Relaxed structures from a DFT study of Zn(acac) adsorbed on Ru(0001)

They can include metastable forms and reference structures, such as a clean host or a free molecule. Learned potentials proposed many of the starting structures, and made any amorphous part.

A slab (C5H7O2Ru64Zn), relaxed in rev-vdW-DF2 with the first 32 atoms held:
79
Lattice="10.8425 0 0 -5.4212 9.3898 0 0 0 27.5" pbc="T T F"
Ru 0 1.565 6
Ru 2.711 1.565 6
Ru 5.421 1.565 6
Ru 8.132 1.565 6
Ru -1.355 3.912 6
Ru 1.355 3.912 6
Ru 4.066 3.912 6
Ru 6.777 3.912 6
Ru -2.711 6.26 6
Ru 0 6.26 6
Ru 2.711 6.26 6
Ru 5.421 6.26 6
Ru -4.066 8.607 6
Ru -1.355 8.607 6
Ru 1.355 8.607 6
Ru 4.066 8.607 6
Ru 1.355 0.783 8.138
Ru 4.066 0.783 8.138
Ru 6.777 0.783 8.138
Ru 9.487 0.783 8.138
Ru 0 3.13 8.138
Ru 2.711 3.13 8.138
Ru 5.421 3.13 8.138
Ru 8.132 3.13 8.138
Ru -1.355 5.477 8.138
Ru 1.355 5.477 8.138
Ru 4.066 5.477 8.138
Ru 6.777 5.477 8.138
Ru -2.711 7.825 8.138
Ru 0 7.825 8.138
Ru 2.711 7.825 8.138
Ru 5.421 7.825 8.138
Ru -1.36 3.913 10.248
Ru 0 1.559 10.268
Ru 2.717 1.563 10.267
Ru 5.435 1.561 10.274
Ru 8.142 1.558 10.276
Ru 1.365 3.909 10.268
Ru 4.075 3.91 10.267
Ru 6.783 3.909 10.278
Ru -2.701 6.256 10.274
Ru 0.007 6.258 10.265
Ru 2.72 6.261 10.274
Ru 5.428 6.255 10.274
Ru -4.061 8.592 10.251
Ru -1.347 8.602 10.268
Ru 1.363 8.605 10.266
Ru 4.072 8.608 10.276
Ru 1.404 0.749 12.309
Ru 4.076 0.778 12.336
Ru 6.76 0.787 12.328
Ru 5.426 3.126 12.334
Ru 8.123 3.14 12.327
Ru 0.001 3.186 12.311
Ru -1.345 5.468 12.332
Ru 1.359 5.481 12.336
Ru 4.07 5.476 12.335
Ru 6.787 5.479 12.336
Ru -2.711 7.832 12.332
Ru 0.003 7.824 12.329
Ru 2.707 7.803 12.332
Ru 5.434 7.798 12.324
Ru 9.503 0.786 12.4
Ru 2.708 3.124 12.354
Zn 1.029 2.171 14.453
O 9.945 0.976 14.551
H 3.035 8.148 14.928
H 7.427 0.195 15.049
C 9.457 0.499 15.647
C 2.815 9.033 15.56
O 1.107 2.123 16.364
H 2.464 8.692 16.542
C 10.037 0.755 16.903
C 0.341 1.512 17.198
H 9.531 0.307 17.756
C 0.767 1.654 18.636
H 1.786 1.257 18.75
H 0.809 2.722 18.894
H 0.094 1.138 19.329

A slab (C5H7O2Ru64Zn), relaxed in rev-vdW-DF2 with the first 32 atoms held:
79
Lattice="10.8425 0 0 -5.4212 9.3898 0 0 0 27.5" pbc="T T F"
Ru 0 1.565 6
Ru 2.711 1.565 6
Ru 5.421 1.565 6
Ru 8.132 1.565 6
Ru -1.355 3.912 6
Ru 1.355 3.912 6
Ru 4.066 3.912 6
Ru 6.777 3.912 6
Ru -2.711 6.26 6
Ru 0 6.26 6
Ru 2.711 6.26 6
Ru 5.421 6.26 6
Ru -4.066 8.607 6
Ru -1.355 8.607 6
Ru 1.355 8.607 6
Ru 4.066 8.607 6
Ru 1.355 0.783 8.138
Ru 4.066 0.783 8.138
Ru 6.777 0.783 8.138
Ru 9.487 0.783 8.138
Ru 0 3.13 8.138
Ru 2.711 3.13 8.138
Ru 5.421 3.13 8.138
Ru 8.132 3.13 8.138
Ru -1.355 5.477 8.138
Ru 1.355 5.477 8.138
Ru 4.066 5.477 8.138
Ru 6.777 5.477 8.138
Ru -2.711 7.825 8.138
Ru 0 7.825 8.138
Ru 2.711 7.825 8.138
Ru 5.421 7.825 8.138
Ru 8.124 1.57 10.237
Ru 0.011 1.563 10.274
Ru 2.72 1.564 10.27
Ru 5.424 1.565 10.278
Ru -1.345 3.909 10.265
Ru 1.362 3.902 10.27
Ru 4.066 3.912 10.267
Ru 6.778 3.91 10.279
Ru -2.705 6.263 10.28
Ru 0.001 6.259 10.263
Ru 2.722 6.259 10.27
Ru 5.427 6.252 10.27
Ru -4.057 8.602 10.277
Ru -1.356 8.6 10.28
Ru 1.363 8.6 10.265
Ru 4.073 8.599 10.274
Ru 1.369 0.829 12.343
Ru 6.804 0.782 12.313
Ru 9.447 0.806 12.318
Ru 5.424 3.128 12.316
Ru 8.146 3.107 12.313
Ru -0.004 3.152 12.333
Ru 2.719 3.168 12.321
Ru -1.306 5.456 12.318
Ru 1.357 5.477 12.329
Ru 4.037 5.451 12.321
Ru 0.043 7.793 12.318
Ru 2.689 7.818 12.333
Ru 5.387 7.79 12.343
Ru 4.111 0.799 12.371
Ru 6.785 5.43 12.372
Ru -2.676 7.805 12.405
H 4.409 1.359 14.219
H 6.454 4.884 14.214
Zn 10.451 0.227 14.469
O 1.641 0.724 14.523
O 5.612 7.606 14.522
C -4.004 7.089 14.552
C -2.804 7.875 14.614
C -2.721 9.307 14.553
C 3.979 0.58 14.957
C 6.903 5.65 14.956
H -1.914 7.36 14.983
H -2.928 5.312 15.208
H -0.641 9.262 15.199
H 3.771 1.251 15.809
H 6.21 5.493 15.8

A slab (C5H7O2Ru64Zn), relaxed in rev-vdW-DF2 with the first 32 atoms held:
79
Lattice="10.8425 0 0 -5.4212 9.3898 0 0 0 27.5" pbc="T T F"
Ru 0 1.565 6
Ru 2.711 1.565 6
Ru 5.421 1.565 6
Ru 8.132 1.565 6
Ru -1.355 3.912 6
Ru 1.355 3.912 6
Ru 4.066 3.912 6
Ru 6.777 3.912 6
Ru -2.711 6.26 6
Ru 0 6.26 6
Ru 2.711 6.26 6
Ru 5.421 6.26 6
Ru -4.066 8.607 6
Ru -1.355 8.607 6
Ru 1.355 8.607 6
Ru 4.066 8.607 6
Ru 1.355 0.783 8.138
Ru 4.066 0.783 8.138
Ru 6.777 0.783 8.138
Ru 9.487 0.783 8.138
Ru 0 3.13 8.138
Ru 2.711 3.13 8.138
Ru 5.421 3.13 8.138
Ru 8.132 3.13 8.138
Ru -1.355 5.477 8.138
Ru 1.355 5.477 8.138
Ru 4.066 5.477 8.138
Ru 6.777 5.477 8.138
Ru -2.711 7.825 8.138
Ru 0 7.825 8.138
Ru 2.711 7.825 8.138
Ru 5.421 7.825 8.138
Ru 8.132 1.553 10.246
Ru -1.341 3.92 10.249
Ru 4.067 8.591 10.244
Ru 5.433 1.549 10.275
Ru 0.013 1.56 10.258
Ru 2.721 1.56 10.278
Ru 1.356 3.906 10.288
Ru 4.072 3.91 10.266
Ru 6.771 3.916 10.274
Ru 2.713 6.245 10.288
Ru -2.698 6.258 10.261
Ru 0.012 6.255 10.28
Ru 5.427 6.256 10.257
Ru -4.061 8.605 10.265
Ru -1.346 8.605 10.269
Ru 1.361 8.608 10.273
Ru 1.385 0.768 12.328
Ru 4.062 0.777 12.337
Ru 9.507 0.764 12.317
Ru 2.728 3.126 12.331
Ru 5.374 3.116 12.329
Ru 8.198 3.13 12.313
Ru -1.343 5.528 12.333
Ru 1.362 5.477 12.342
Ru 4.074 5.473 12.34
Ru 6.782 5.512 12.349
Ru -2.711 7.83 12.335
Ru -0.002 7.821 12.333
Ru 2.707 7.782 12.322
Ru 5.432 7.807 12.321
Ru 6.798 0.771 12.407
Ru -0.041 3.143 12.376
O 9.249 2.724 14.115
C 9.177 1.349 14.354
Zn 6.814 4.064 14.388
C 7.806 0.767 14.516
H 2.446 9.075 14.71
H 0.368 1.253 15.091
C 6.728 1.348 15.27
C 10.205 0.899 15.371
H 4.808 9.193 15.449
H 0.324 8.801 15.454
H 4.665 0.839 15.568
O 6.627 2.584 15.613
C 5.66 0.441 15.823
H 9.952 1.321 16.362
H 5.741 0.448 16.923

A slab (C5H7O2Ru64Zn), relaxed in rev-vdW-DF2 with the first 32 atoms held:
79
Lattice="10.8425 0 0 -5.4212 9.3898 0 0 0 27.5" pbc="T T F"
Ru 0 1.565 6
Ru 2.711 1.565 6
Ru 5.421 1.565 6
Ru 8.132 1.565 6
Ru -1.355 3.912 6
Ru 1.355 3.912 6
Ru 4.066 3.912 6
Ru 6.777 3.912 6
Ru -2.711 6.26 6
Ru 0 6.26 6
Ru 2.711 6.26 6
Ru 5.421 6.26 6
Ru -4.066 8.607 6
Ru -1.355 8.607 6
Ru 1.355 8.607 6
Ru 4.066 8.607 6
Ru 1.355 0.783 8.138
Ru 4.066 0.783 8.138
Ru 6.777 0.783 8.138
Ru 9.487 0.783 8.138
Ru 0 3.13 8.138
Ru 2.711 3.13 8.138
Ru 5.421 3.13 8.138
Ru 8.132 3.13 8.138
Ru -1.355 5.477 8.138
Ru 1.355 5.477 8.138
Ru 4.066 5.477 8.138
Ru 6.777 5.477 8.138
Ru -2.711 7.825 8.138
Ru 0 7.825 8.138
Ru 2.711 7.825 8.138
Ru 5.421 7.825 8.138
Ru 6.785 3.9 10.248
Ru -1.343 8.609 10.247
Ru 0.008 1.558 10.282
Ru 2.712 1.559 10.275
Ru 5.431 1.556 10.271
Ru 8.139 1.559 10.275
Ru -1.347 3.905 10.263
Ru 1.361 3.903 10.265
Ru 4.068 3.912 10.275
Ru -2.705 6.26 10.265
Ru 0.005 6.254 10.267
Ru 2.718 6.256 10.269
Ru 5.425 6.252 10.278
Ru -4.061 8.609 10.273
Ru 1.37 8.598 10.269
Ru 4.069 8.61 10.272
Ru 4.096 0.781 12.314
Ru 6.745 0.778 12.323
Ru 2.716 3.15 12.327
Ru 5.429 3.13 12.323
Ru 0.004 3.18 12.321
Ru 8.12 3.161 12.318
Ru 6.789 5.448 12.341
Ru -1.352 5.472 12.339
Ru 1.351 5.471 12.329
Ru 4.05 5.454 12.334
Ru -2.643 7.813 12.301
Ru 0.002 7.825 12.326
Ru 2.678 7.793 12.32
Ru 5.384 7.806 12.345
Ru 1.392 0.788 12.408
Ru 9.461 0.806 12.411
H 8.634 0.917 14.057
Zn -3.838 6.817 14.434
C 10.742 0.012 14.502
O 5.222 8.076 14.487
C 1.183 0.683 14.658
C 9.501 0.754 14.864
H 1.106 1.754 14.874
C 2.332 0.072 15.279
H 4.386 0.656 15.268
H 9.695 1.751 15.274
H 3.264 2.026 15.531
O -2.945 8.22 15.523
H 8.912 0.136 15.56
C 3.444 0.967 15.751
H 3.577 0.82 16.835

A slab (C5H7O2Ru64Zn), relaxed in rev-vdW-DF2 with the first 32 atoms held:
79
Lattice="10.8425 0 0 -5.4212 9.3898 0 0 0 27.5" pbc="T T F"
Ru 0 1.565 6
Ru 2.711 1.565 6
Ru 5.421 1.565 6
Ru 8.132 1.565 6
Ru -1.355 3.912 6
Ru 1.355 3.912 6
Ru 4.066 3.912 6
Ru 6.777 3.912 6
Ru -2.711 6.26 6
Ru 0 6.26 6
Ru 2.711 6.26 6
Ru 5.421 6.26 6
Ru -4.066 8.607 6
Ru -1.355 8.607 6
Ru 1.355 8.607 6
Ru 4.066 8.607 6
Ru 1.355 0.783 8.138
Ru 4.066 0.783 8.138
Ru 6.777 0.783 8.138
Ru 9.487 0.783 8.138
Ru 0 3.13 8.138
Ru 2.711 3.13 8.138
Ru 5.421 3.13 8.138
Ru 8.132 3.13 8.138
Ru -1.355 5.477 8.138
Ru 1.355 5.477 8.138
Ru 4.066 5.477 8.138
Ru 6.777 5.477 8.138
Ru -2.711 7.825 8.138
Ru 0 7.825 8.138
Ru 2.711 7.825 8.138
Ru 5.421 7.825 8.138
Ru 1.37 3.912 10.247
Ru 4.071 8.595 10.247
Ru 0.003 1.56 10.265
Ru 2.721 1.562 10.263
Ru 5.432 1.561 10.282
Ru 8.133 1.56 10.273
Ru -1.347 3.913 10.278
Ru 4.075 3.91 10.275
Ru 6.776 3.908 10.272
Ru -2.704 6.256 10.269
Ru 0.002 6.258 10.275
Ru 2.723 6.256 10.271
Ru 5.436 6.252 10.27
Ru -4.058 8.606 10.267
Ru -1.345 8.607 10.265
Ru 1.361 8.609 10.275
Ru 9.532 0.73 12.301
Ru 1.362 0.782 12.339
Ru 4.025 0.754 12.321
Ru 0.031 3.134 12.341
Ru 2.678 3.124 12.318
Ru 8.13 3.171 12.346
Ru -1.343 5.503 12.335
Ru 1.359 5.471 12.323
Ru 4.055 5.507 12.323
Ru 6.788 5.521 12.32
Ru -2.707 7.832 12.329
Ru -0.015 7.81 12.327
Ru 2.727 7.8 12.314
Ru 5.422 7.823 12.326
Ru 6.791 0.748 12.409
Ru 5.388 3.141 12.408
H 4.892 3.801 14.063
Zn -1.042 2.259 14.434
C 6.72 2.42 14.505
O 7.817 3.171 14.49
C 6.782 0.974 14.661
H 5.817 0.503 14.875
C 5.454 3.121 14.866
C 7.888 0.285 15.28
H 4.684 2.451 15.265
H 2.994 7.605 15.271
O 9.035 0.784 15.524
H 1.245 7.888 15.53
H 5.692 3.932 15.573
C 2.251 8.264 15.752
H 2.441 8.224 16.837
